Relaxed structures: AuIn2 with Sn on 1 of 14 In sites

The cell and atoms relaxed within their starting symmetry. The learned potential PET-MAD chose the sites of any additives.

The crystal (Au7In13Sn), relaxed in r2SCAN:
{"group": "R3", "cell": {"a": 12.311, "c": 11.422}, "sites": [["Au", "3a", 0, 0, 0.142], ["Au", "9b", 0.0472, 0.8099, 0.8103], ["Au", "9b", 0.1436, 0.4292, 0.1424], ["In", "3a", 0, 0, 0.3913], ["In", "9b", 0.0475, 0.8074, 0.0611], ["In", "9b", 0.0482, 0.8105, 0.5606], ["In", "9b", 0.1414, 0.4265, 0.3915], ["In", "9b", 0.1431, 0.4284, 0.892], ["Sn", "3a", 0, 0, 0.8931]]}
